Relaxed structures: P-3m1 Ge2Sb2Te5(0001) on F-43m VFeSb(110)

6 cells of Ge2Sb2Te5(0001) on 4 of VFeSb(110), with [11-20] along [1-10]; the film is strained by +4.1% and −4.4% in the plane and +0.5% along its normal. The learned potential PET-MAD placed the film on the substrate, for up to three pairs of terminations. DFT then relaxed up to 6 Å on each side of the interface, with the rest of the substrate held and the rest of the film rigid, and the same atoms of each slab alone.

The strained slab of P-3m1 Ge2Sb2Te5(0001) alone (24 Ge, 24 Sb and 60 Te atoms), relaxed in r2SCAN+rVV10:
108
Lattice="4.0576 0 0 0 22.9531 0 0 0 44.8" pbc="T T F"
Te 1.929 1.521 6.548
Te 3.958 5.347 6.548
Te 1.929 9.172 6.548
Te 3.958 12.998 6.548
Te 1.929 16.823 6.548
Te 3.958 20.649 6.548
Sb 3.955 0.259 8.258
Sb 1.927 4.084 8.258
Sb 3.955 7.91 8.258
Sb 1.927 11.735 8.258
Sb 3.955 15.56 8.258
Sb 1.927 19.386 8.258
Te 3.956 2.633 10.279
Te 1.927 6.459 10.279
Te 3.956 10.284 10.279
Te 1.927 14.11 10.279
Te 3.956 17.935 10.279
Te 1.927 21.761 10.279
Ge 1.922 1.359 11.967
Ge 3.95 5.185 11.967
Ge 1.922 9.01 11.967
Ge 3.95 12.836 11.967
Ge 1.922 16.661 11.967
Ge 3.95 20.487 11.967
Te 1.927 3.816 13.683
Te 3.956 7.642 13.683
Te 1.927 11.467 13.683
Te 3.956 15.293 13.683
Te 1.927 19.118 13.683
Te 3.956 22.944 13.683
Ge 3.95 2.626 15.423
Ge 1.921 6.451 15.423
Ge 3.95 10.277 15.423
Ge 1.921 14.102 15.423
Ge 3.95 17.928 15.423
Ge 1.921 21.753 15.423
Te 1.925 1.247 17.069
Te 3.954 5.072 17.069
Te 1.925 8.898 17.069
Te 3.954 12.724 17.069
Te 1.925 16.549 17.069
Te 3.954 20.375 17.069
Sb 1.923 3.814 19.119
Sb 3.952 7.639 19.119
Sb 1.923 11.465 19.119
Sb 3.952 15.29 19.119
Sb 1.923 19.116 19.119
Sb 3.952 22.941 19.119
Te 3.958 2.469 20.811
Te 1.929 6.295 20.811
Te 3.958 10.12 20.811
Te 1.929 13.946 20.811
Te 3.958 17.771 20.811
Te 1.929 21.597 20.811
Te 1.925 1.385 23.965
Te 3.954 5.211 23.965
Te 1.925 9.036 23.965
Te 3.954 12.862 23.965
Te 1.925 16.687 23.965
Te 3.954 20.513 23.965
Sb 3.951 0.118 25.668
Sb 1.923 3.944 25.668
Sb 3.951 7.769 25.668
Sb 1.923 11.595 25.668
Sb 3.951 15.42 25.668
Sb 1.923 19.246 25.668
Te 3.954 2.587 27.723
Te 1.926 6.412 27.723
Te 3.954 10.238 27.723
Te 1.926 14.063 27.723
Te 3.954 17.889 27.723
Te 1.926 21.714 27.723
Ge 1.922 1.359 29.387
Ge 3.95 5.185 29.387
Ge 1.922 9.01 29.387
Ge 3.95 12.836 29.387
Ge 1.922 16.661 29.387
Ge 3.95 20.487 29.387
Te 1.927 3.816 31.103
Te 3.956 7.642 31.103
Te 1.927 11.467 31.103
Te 3.956 15.293 31.103
Te 1.927 19.118 31.103
Te 3.956 22.944 31.103
Ge 3.95 2.626 32.842
Ge 1.921 6.451 32.842
Ge 3.95 10.277 32.842
Ge 1.921 14.102 32.842
Ge 3.95 17.928 32.842
Ge 1.921 21.753 32.842
Te 1.924 1.155 34.503
Te 3.953 4.981 34.503
Te 1.924 8.806 34.503
Te 3.953 12.632 34.503
Te 1.924 16.457 34.503
Te 3.953 20.283 34.503
Sb 1.924 3.675 36.528
Sb 3.952 7.5 36.528
Sb 1.924 11.326 36.528
Sb 3.952 15.151 36.528
Sb 1.924 18.977 36.528
Sb 3.952 22.802 36.528
Te 3.956 2.282 38.227
Te 1.927 6.107 38.227
Te 3.956 9.933 38.227
Te 1.927 13.759 38.227
Te 3.956 17.584 38.227
Te 1.927 21.41 38.227
